Relaxed structures: Pm-3m SrMg(100) on Fm-3m TiN(100)

1 cell of SrMg(100) on 2 of TiN(100), with [001] along [001]; the film is strained by +1.3% and +1.3% in the plane and −1.7% along its normal. The learned potential PET-MAD placed the film on the substrate, for up to three pairs of terminations. DFT then relaxed up to 6 Å on each side of the interface, with the rest of the substrate held and the rest of the film rigid, and the same atoms of each slab alone.

The interface (3 Mg, 12 N, 3 Sr and 12 Ti atoms), relaxed in r2SCAN+rVV10:
30
Lattice="2.9929 2.9929 0 -2.9929 2.9929 0 0 0 35.84" pbc="T T F"
N -2.991 2.993 6.811
N 0.001 2.993 6.811
Ti -1.496 4.487 6.993
Ti 1.497 4.487 6.993
Ti -0.002 2.991 8.994
Ti 2.991 2.991 8.994
N -1.497 4.488 8.974
N 1.496 4.488 8.974
Ti 1.494 1.496 11.074
N 0 2.992 11.104
Ti 1.494 4.489 11.074
N 0 5.984 11.104
N 1.495 1.496 13.178
Ti -0.002 2.992 13.221
Ti 2.991 2.992 13.221
N 1.495 4.488 13.174
Ti 1.494 1.496 15.303
N -0.002 2.993 15.335
N 2.991 2.992 15.335
Ti 1.495 4.489 15.292
Ti -0.002 2.992 17.352
Ti 2.991 2.992 17.352
N 1.494 4.489 17.448
N 1.494 1.496 17.452
Mg 1.493 1.497 19.549
Sr 1.493 4.49 20.974
Mg 1.492 1.497 22.929
Sr 1.492 4.49 24.941
Mg 1.489 1.494 26.975
Sr 1.487 4.487 29.027

The strained slab of Pm-3m SrMg(100) alone (3 Mg and 3 Sr atoms), relaxed in r2SCAN+rVV10:
6
Lattice="2.9929 2.9929 0 -2.9929 2.9929 0 0 0 24" pbc="T T F"
Mg 1.497 1.503 7.01
Sr -1.497 1.504 8.964
Mg 1.495 1.505 10.948
Sr -1.499 1.505 12.991
Mg 1.492 1.501 15.024
Sr 1.489 4.494 17.077

The interface (3 Mg, 12 N, 3 Sr and 12 Ti atoms), relaxed in r2SCAN+rVV10:
30
Lattice="2.9929 2.9929 0 -2.9929 2.9929 0 0 0 38.4" pbc="T T F"
N -2.991 2.993 7.386
N 0.001 2.993 7.386
Ti -1.496 4.487 7.569
Ti 1.497 4.487 7.569
N -1.497 4.488 9.549
N 1.496 4.488 9.549
Ti -0.002 2.991 9.569
Ti 2.991 2.991 9.569
Ti 1.494 1.496 11.65
Ti 1.494 4.489 11.65
N 0 2.992 11.679
N 0 5.984 11.679
N 1.494 4.489 13.743
N 1.495 1.495 13.751
Ti -0.002 2.992 13.804
Ti 2.991 2.992 13.804
Ti 1.494 1.495 15.864
N -0.002 2.992 15.921
N 2.99 2.992 15.922
Ti 1.494 4.489 15.854
Ti -0.002 2.993 17.898
Ti 2.99 2.991 17.898
N 1.494 4.489 18.028
N 1.494 1.495 18.128
Sr 1.473 1.474 20.83
Mg 1.469 4.462 22.968
Sr -1.524 4.461 24.923
Mg 1.468 4.46 26.907
Sr -1.529 4.455 28.968
Mg 1.464 4.454 30.959

The strained slab of Pm-3m SrMg(100) alone (3 Mg and 3 Sr atoms), relaxed in r2SCAN+rVV10:
6
Lattice="2.9929 2.9929 0 -2.9929 2.9929 0 0 0 24" pbc="T T F"
Sr 1.454 1.46 6.936
Mg 1.461 4.45 8.987
Sr 1.46 1.46 10.987
Mg 1.463 4.456 13.012
Sr -1.534 4.451 15.073
Mg 1.46 4.45 17.064
